Relaxed structures from a DFT study of Ta(NH3)I5 adsorbed on N-terminated ε-TaN(10-11)

They can include metastable forms and reference structures, such as a clean host or a free molecule. Learned potentials proposed many of the starting structures, and made any amorphous part.

A slab (H3I5N49Ta49, net moment 1.7 μB), relaxed in rev-vdW-DF2 with the first 56 atoms held:
106
Lattice="10.7408 0 0 0 10.4199 0 0 0 27.5" pbc="T T F"
N 3.712 1.023 6
N 9.083 3.628 6
N 3.712 6.233 6
N 9.083 8.838 6
Ta 5.541 0 6.553
Ta 0.17 2.605 6.553
Ta 5.541 5.21 6.553
Ta 0.17 7.815 6.553
Ta 2.224 0 6.961
N 7.594 0.559 6.961
Ta 7.594 2.605 6.961
N 2.224 3.164 6.961
Ta 2.224 5.21 6.961
N 7.594 5.769 6.961
Ta 7.594 7.815 6.961
N 2.224 8.374 6.961
Ta 9.648 0 7.369
Ta 4.277 2.605 7.369
Ta 9.648 5.21 7.369
Ta 4.277 7.815 7.369
N 0.735 1.023 7.922
N 6.106 3.628 7.922
N 0.735 6.233 7.922
N 6.106 8.838 7.922
N 5.292 1.023 8.447
N 10.662 3.628 8.447
N 5.292 6.233 8.447
N 10.662 8.838 8.447
Ta 7.12 0 9
Ta 1.75 2.605 9
Ta 7.12 5.21 9
Ta 1.75 7.815 9
Ta 3.803 0 9.408
N 9.174 0.559 9.408
Ta 9.174 2.605 9.408
N 3.803 3.164 9.408
Ta 3.803 5.21 9.408
N 9.174 5.769 9.408
Ta 9.174 7.815 9.408
N 3.803 8.374 9.408
Ta 0.486 0 9.816
Ta 5.857 2.605 9.816
Ta 0.486 5.21 9.816
Ta 5.857 7.815 9.816
N 2.315 1.023 10.369
N 7.685 3.628 10.369
N 2.315 6.233 10.369
N 7.685 8.838 10.369
N 6.872 1.023 10.894
N 1.501 3.628 10.894
N 6.872 6.233 10.894
N 1.501 8.838 10.894
Ta 8.7 0 11.447
Ta 3.33 2.605 11.447
Ta 8.7 5.21 11.447
Ta 3.33 7.815 11.447
Ta 5.392 10.406 11.844
N 0.006 0.549 11.854
Ta 0.016 2.59 11.851
N 5.377 3.161 11.861
Ta 5.389 5.203 11.854
N 0.011 5.758 11.851
Ta 0.016 7.803 11.851
N 5.388 8.364 11.856
Ta 7.435 2.607 12.277
Ta 2.064 5.209 12.272
Ta 7.438 7.812 12.268
Ta 2.062 10.413 12.259
N 3.908 1.016 12.795
N 9.268 3.625 12.797
N 3.897 6.239 12.784
N 9.27 8.846 12.783
N 3.043 8.818 13.307
N 8.417 1 13.352
N 3.054 3.594 13.403
N 8.429 6.197 13.363
Ta 4.984 2.574 13.926
Ta 10.352 5.189 13.896
Ta 4.958 7.818 13.923
Ta 10.343 10.418 13.931
Ta 1.476 2.565 14.246
N 1.63 0.559 14.317
N 6.975 3.21 14.287
Ta 6.867 5.212 14.289
N 1.609 5.807 14.321
Ta 1.514 7.821 14.266
N 6.985 8.396 14.3
Ta 6.876 10.387 14.266
Ta 3.666 5.299 14.623
Ta 9.084 7.852 14.618
Ta 3.724 10.404 14.587
Ta 9.09 2.592 14.661
N 5.373 0.918 15.139
N 0.018 3.568 15.132
N 5.361 6.213 15.176
N 0.012 8.775 15.159
I 4.161 3.498 16.804
I 8.665 5.975 16.785
H 5.459 6.388 17.058
I 8.13 2.119 17.325
N 5.588 6.219 18.09
Ta 6.64 4.277 18.404
H 4.653 6.234 18.514
H 6.114 7.011 18.479
I 5.335 2.75 20.2
I 8.147 5.349 20.386

A slab (H3I5N49Ta49), relaxed in rev-vdW-DF2 with the first 56 atoms held:
106
Lattice="10.7408 0 0 0 10.4199 0 0 0 27.5" pbc="T T F"
N 3.712 1.023 6
N 9.083 3.628 6
N 3.712 6.233 6
N 9.083 8.838 6
Ta 5.541 0 6.553
Ta 0.17 2.605 6.553
Ta 5.541 5.21 6.553
Ta 0.17 7.815 6.553
Ta 2.224 0 6.961
N 7.594 0.559 6.961
Ta 7.594 2.605 6.961
N 2.224 3.164 6.961
Ta 2.224 5.21 6.961
N 7.594 5.769 6.961
Ta 7.594 7.815 6.961
N 2.224 8.374 6.961
Ta 9.648 0 7.369
Ta 4.277 2.605 7.369
Ta 9.648 5.21 7.369
Ta 4.277 7.815 7.369
N 0.735 1.023 7.922
N 6.106 3.628 7.922
N 0.735 6.233 7.922
N 6.106 8.838 7.922
N 5.292 1.023 8.447
N 10.662 3.628 8.447
N 5.292 6.233 8.447
N 10.662 8.838 8.447
Ta 7.12 0 9
Ta 1.75 2.605 9
Ta 7.12 5.21 9
Ta 1.75 7.815 9
Ta 3.803 0 9.408
N 9.174 0.559 9.408
Ta 9.174 2.605 9.408
N 3.803 3.164 9.408
Ta 3.803 5.21 9.408
N 9.174 5.769 9.408
Ta 9.174 7.815 9.408
N 3.803 8.374 9.408
Ta 0.486 0 9.816
Ta 5.857 2.605 9.816
Ta 0.486 5.21 9.816
Ta 5.857 7.815 9.816
N 2.315 1.023 10.369
N 7.685 3.628 10.369
N 2.315 6.233 10.369
N 7.685 8.838 10.369
N 6.872 1.023 10.894
N 1.501 3.628 10.894
N 6.872 6.233 10.894
N 1.501 8.838 10.894
Ta 8.7 0 11.447
Ta 3.33 2.605 11.447
Ta 8.7 5.21 11.447
Ta 3.33 7.815 11.447
Ta 5.376 0.005 11.843
Ta 0.009 2.602 11.848
Ta 5.398 5.196 11.845
N 0.005 5.769 11.84
N 5.381 8.375 11.838
N 0.01 0.554 11.858
N 5.4 3.152 11.858
Ta 0.009 7.817 11.869
Ta 2.072 5.202 12.25
Ta 7.435 7.814 12.248
Ta 2.065 0 12.275
Ta 7.458 2.603 12.286
N 3.89 1.03 12.797
N 9.277 3.643 12.801
N 3.897 6.225 12.765
N 9.245 8.857 12.803
N 3.066 3.592 13.304
N 8.424 0.989 13.42
N 8.445 6.205 13.403
N 3.05 8.796 13.358
Ta 5.001 2.597 13.928
Ta 10.377 5.226 13.903
Ta 4.953 7.809 13.888
Ta 10.36 10.405 13.928
Ta 1.506 2.618 14.236
N 6.904 8.368 14.189
N 1.606 0.616 14.297
N 7.001 3.209 14.304
Ta 6.842 5.208 14.297
N 1.675 5.742 14.303
Ta 1.474 7.753 14.296
Ta 6.83 10.391 14.323
Ta 3.692 0.005 14.639
Ta 3.743 5.199 14.556
Ta 9.093 2.632 14.719
Ta 8.929 7.873 14.686
N 0.053 3.622 15.13
N 5.315 0.977 15.174
N 5.32 6.206 15.163
N 10.694 8.883 15.281
H 0.929 4.834 16.62
Ta 0.005 7.507 16.748
I 8.419 5.891 16.886
I 2.87 8.705 16.85
I 7.682 9.367 16.927
N 1.071 5.589 17.322
I 8.746 2.291 17.411
H 2.082 5.719 17.445
H 0.71 5.241 18.218
I 10.646 8.307 19.38

A slab (H3I5N49Ta49), relaxed in rev-vdW-DF2 with the first 56 atoms held:
106
Lattice="10.7408 0 0 0 10.4199 0 0 0 27.5" pbc="T T F"
N 3.712 1.023 6
N 9.083 3.628 6
N 3.712 6.233 6
N 9.083 8.838 6
Ta 5.541 0 6.553
Ta 0.17 2.605 6.553
Ta 5.541 5.21 6.553
Ta 0.17 7.815 6.553
Ta 2.224 0 6.961
N 7.594 0.559 6.961
Ta 7.594 2.605 6.961
N 2.224 3.164 6.961
Ta 2.224 5.21 6.961
N 7.594 5.769 6.961
Ta 7.594 7.815 6.961
N 2.224 8.374 6.961
Ta 9.648 0 7.369
Ta 4.277 2.605 7.369
Ta 9.648 5.21 7.369
Ta 4.277 7.815 7.369
N 0.735 1.023 7.922
N 6.106 3.628 7.922
N 0.735 6.233 7.922
N 6.106 8.838 7.922
N 5.292 1.023 8.447
N 10.662 3.628 8.447
N 5.292 6.233 8.447
N 10.662 8.838 8.447
Ta 7.12 0 9
Ta 1.75 2.605 9
Ta 7.12 5.21 9
Ta 1.75 7.815 9
Ta 3.803 0 9.408
N 9.174 0.559 9.408
Ta 9.174 2.605 9.408
N 3.803 3.164 9.408
Ta 3.803 5.21 9.408
N 9.174 5.769 9.408
Ta 9.174 7.815 9.408
N 3.803 8.374 9.408
Ta 0.486 0 9.816
Ta 5.857 2.605 9.816
Ta 0.486 5.21 9.816
Ta 5.857 7.815 9.816
N 2.315 1.023 10.369
N 7.685 3.628 10.369
N 2.315 6.233 10.369
N 7.685 8.838 10.369
N 6.872 1.023 10.894
N 1.501 3.628 10.894
N 6.872 6.233 10.894
N 1.501 8.838 10.894
Ta 8.7 0 11.447
Ta 3.33 2.605 11.447
Ta 8.7 5.21 11.447
Ta 3.33 7.815 11.447
Ta 0.018 2.592 11.836
N 5.388 3.161 11.844
Ta 5.386 5.201 11.837
N 0.006 5.767 11.841
Ta 0.013 7.813 11.848
N 0.016 0.551 11.857
N 5.385 8.363 11.86
Ta 5.385 10.41 11.858
Ta 2.07 0 12.276
Ta 7.443 2.607 12.261
Ta 2.06 5.209 12.26
Ta 7.429 7.801 12.312
N 3.895 1.03 12.791
N 9.273 3.634 12.762
N 3.898 6.225 12.786
N 9.26 8.855 12.792
N 3.048 3.602 13.31
N 8.42 0.986 13.384
N 8.43 6.178 13.361
N 3.072 8.803 13.361
Ta 4.979 2.609 13.91
Ta 10.365 5.169 13.894
Ta 4.986 7.813 13.918
Ta 10.36 10.391 13.916
Ta 1.509 2.609 14.241
N 1.611 0.619 14.277
N 6.989 3.189 14.296
Ta 6.854 5.186 14.269
N 1.643 5.751 14.325
Ta 1.53 7.767 14.283
Ta 6.848 10.406 14.342
N 7.002 8.351 14.459
Ta 9.047 2.654 14.605
Ta 3.718 5.211 14.575
Ta 9.143 7.796 14.632
Ta 3.722 0 14.659
N 5.333 1.018 15.132
N 0.02 3.56 15.131
N 0.038 8.768 15.101
N 5.317 6.176 15.177
I 9.247 0.807 16.685
I 8.486 5.809 16.674
Ta 7.383 8.786 16.712
H 5.557 6.71 16.931
I 2.662 8.989 16.881
N 5.83 7.469 17.59
H 4.979 8.016 17.793
I 6.041 0.265 18.303
H 6.172 7.078 18.476
I 9.137 8.459 18.903

A slab (H3I5N49Ta49, net moment 1.9 μB), relaxed in rev-vdW-DF2 with the first 56 atoms held:
106
Lattice="10.7408 0 0 0 10.4199 0 0 0 27.5" pbc="T T F"
N 3.712 1.023 6
N 9.083 3.628 6
N 3.712 6.233 6
N 9.083 8.838 6
Ta 5.541 0 6.553
Ta 0.17 2.605 6.553
Ta 5.541 5.21 6.553
Ta 0.17 7.815 6.553
Ta 2.224 0 6.961
N 7.594 0.559 6.961
Ta 7.594 2.605 6.961
N 2.224 3.164 6.961
Ta 2.224 5.21 6.961
N 7.594 5.769 6.961
Ta 7.594 7.815 6.961
N 2.224 8.374 6.961
Ta 9.648 0 7.369
Ta 4.277 2.605 7.369
Ta 9.648 5.21 7.369
Ta 4.277 7.815 7.369
N 0.735 1.023 7.922
N 6.106 3.628 7.922
N 0.735 6.233 7.922
N 6.106 8.838 7.922
N 5.292 1.023 8.447
N 10.662 3.628 8.447
N 5.292 6.233 8.447
N 10.662 8.838 8.447
Ta 7.12 0 9
Ta 1.75 2.605 9
Ta 7.12 5.21 9
Ta 1.75 7.815 9
Ta 3.803 0 9.408
N 9.174 0.559 9.408
Ta 9.174 2.605 9.408
N 3.803 3.164 9.408
Ta 3.803 5.21 9.408
N 9.174 5.769 9.408
Ta 9.174 7.815 9.408
N 3.803 8.374 9.408
Ta 0.486 0 9.816
Ta 5.857 2.605 9.816
Ta 0.486 5.21 9.816
Ta 5.857 7.815 9.816
N 2.315 1.023 10.369
N 7.685 3.628 10.369
N 2.315 6.233 10.369
N 7.685 8.838 10.369
N 6.872 1.023 10.894
N 1.501 3.628 10.894
N 6.872 6.233 10.894
N 1.501 8.838 10.894
Ta 8.7 0 11.447
Ta 3.33 2.605 11.447
Ta 8.7 5.21 11.447
Ta 3.33 7.815 11.447
N 0.012 0.55 11.85
Ta 5.392 5.197 11.845
Ta 5.388 10.412 11.85
Ta 0.016 2.594 11.852
N 5.389 3.156 11.854
N 0.006 5.758 11.854
Ta 0.016 7.8 11.852
N 5.377 8.369 11.86
Ta 7.44 2.603 12.267
Ta 2.062 5.202 12.259
Ta 7.436 7.817 12.278
Ta 2.066 10.419 12.272
N 3.896 1.029 12.78
N 9.27 3.634 12.787
N 3.906 6.225 12.796
N 9.268 8.837 12.798
N 3.045 3.607 13.31
N 8.429 0.987 13.367
N 8.417 6.209 13.352
N 3.053 8.802 13.408
Ta 4.969 2.603 13.922
Ta 10.344 5.21 13.931
Ta 4.986 7.784 13.927
Ta 10.358 10.403 13.896
Ta 1.472 7.775 14.242
Ta 6.859 -0.001 14.281
N 1.612 0.604 14.315
Ta 1.508 2.613 14.263
N 6.987 3.188 14.296
Ta 6.872 5.179 14.267
N 1.63 5.769 14.317
N 6.974 8.417 14.288
Ta 3.678 0.088 14.628
Ta 9.084 2.637 14.622
Ta 3.724 5.197 14.586
Ta 9.096 7.8 14.662
N 5.361 0.996 15.144
N 5.371 6.131 15.141
N 0.017 8.784 15.134
N 0.007 3.566 15.16
I 8.564 0.799 16.834
I 4.135 8.749 16.84
I 8.169 7.333 17.327
Ta 6.515 9.515 18.326
I 5.364 1.451 18.999
H 9.11 9.69 19.541
N 8.164 9.934 19.852
H 8.168 0.507 20.117
I 5.55 7.822 20.222
H 7.966 9.389 20.701

A slab (H3I5N49Ta49, net moment 1.9 μB), relaxed in rev-vdW-DF2 with the first 56 atoms held:
106
Lattice="10.7408 0 0 0 10.4199 0 0 0 27.5" pbc="T T F"
N 3.712 1.023 6
N 9.083 3.628 6
N 3.712 6.233 6
N 9.083 8.838 6
Ta 5.541 0 6.553
Ta 0.17 2.605 6.553
Ta 5.541 5.21 6.553
Ta 0.17 7.815 6.553
Ta 2.224 0 6.961
N 7.594 0.559 6.961
Ta 7.594 2.605 6.961
N 2.224 3.164 6.961
Ta 2.224 5.21 6.961
N 7.594 5.769 6.961
Ta 7.594 7.815 6.961
N 2.224 8.374 6.961
Ta 9.648 0 7.369
Ta 4.277 2.605 7.369
Ta 9.648 5.21 7.369
Ta 4.277 7.815 7.369
N 0.735 1.023 7.922
N 6.106 3.628 7.922
N 0.735 6.233 7.922
N 6.106 8.838 7.922
N 5.292 1.023 8.447
N 10.662 3.628 8.447
N 5.292 6.233 8.447
N 10.662 8.838 8.447
Ta 7.12 0 9
Ta 1.75 2.605 9
Ta 7.12 5.21 9
Ta 1.75 7.815 9
Ta 3.803 0 9.408
N 9.174 0.559 9.408
Ta 9.174 2.605 9.408
N 3.803 3.164 9.408
Ta 3.803 5.21 9.408
N 9.174 5.769 9.408
Ta 9.174 7.815 9.408
N 3.803 8.374 9.408
Ta 0.486 0 9.816
Ta 5.857 2.605 9.816
Ta 0.486 5.21 9.816
Ta 5.857 7.815 9.816
N 2.315 1.023 10.369
N 7.685 3.628 10.369
N 2.315 6.233 10.369
N 7.685 8.838 10.369
N 6.872 1.023 10.894
N 1.501 3.628 10.894
N 6.872 6.233 10.894
N 1.501 8.838 10.894
Ta 8.7 0 11.447
Ta 3.33 2.605 11.447
Ta 8.7 5.21 11.447
Ta 3.33 7.815 11.447
Ta 0.018 2.597 11.85
N 5.382 3.155 11.85
Ta 0.022 7.802 11.845
N 0.006 0.554 11.86
Ta 5.386 5.199 11.852
N 0.018 5.76 11.854
N 5.377 8.363 11.854
Ta 5.386 10.405 11.852
Ta 2.065 0.002 12.278
Ta 7.436 2.604 12.273
Ta 2.069 5.208 12.267
Ta 7.432 7.807 12.259
N 3.897 1.022 12.798
N 9.266 3.634 12.78
N 3.899 6.239 12.786
N 9.276 8.83 12.795
N 8.415 6.212 13.31
N 8.424 0.987 13.408
N 3.058 3.592 13.367
N 3.046 8.814 13.352
Ta 4.988 2.589 13.896
Ta 10.339 5.208 13.922
Ta 4.974 7.814 13.931
Ta 10.356 10.389 13.927
Ta 6.842 10.38 14.242
N 1.604 0.602 14.288
Ta 1.488 2.604 14.281
N 6.983 3.208 14.315
Ta 6.879 5.218 14.263
N 1.617 5.793 14.296
Ta 1.502 7.784 14.267
N 7.001 8.373 14.317
Ta 9.048 2.693 14.629
Ta 3.714 5.242 14.622
Ta 9.094 7.801 14.586
Ta 3.726 10.405 14.662
N 5.388 0.969 15.134
N 10.732 3.601 15.145
N 0 8.736 15.141
N 5.377 6.171 15.16
I 9.506 0.934 16.84
I 3.196 3.401 16.833
I 2.798 9.933 17.325
Ta 1.148 1.691 18.326
I 0.003 4.05 19.005
H 3.755 1.938 19.514
N 2.8 2.097 19.854
I 0.176 0.003 20.223
H 2.741 3.069 20.183
H 2.651 1.488 20.668
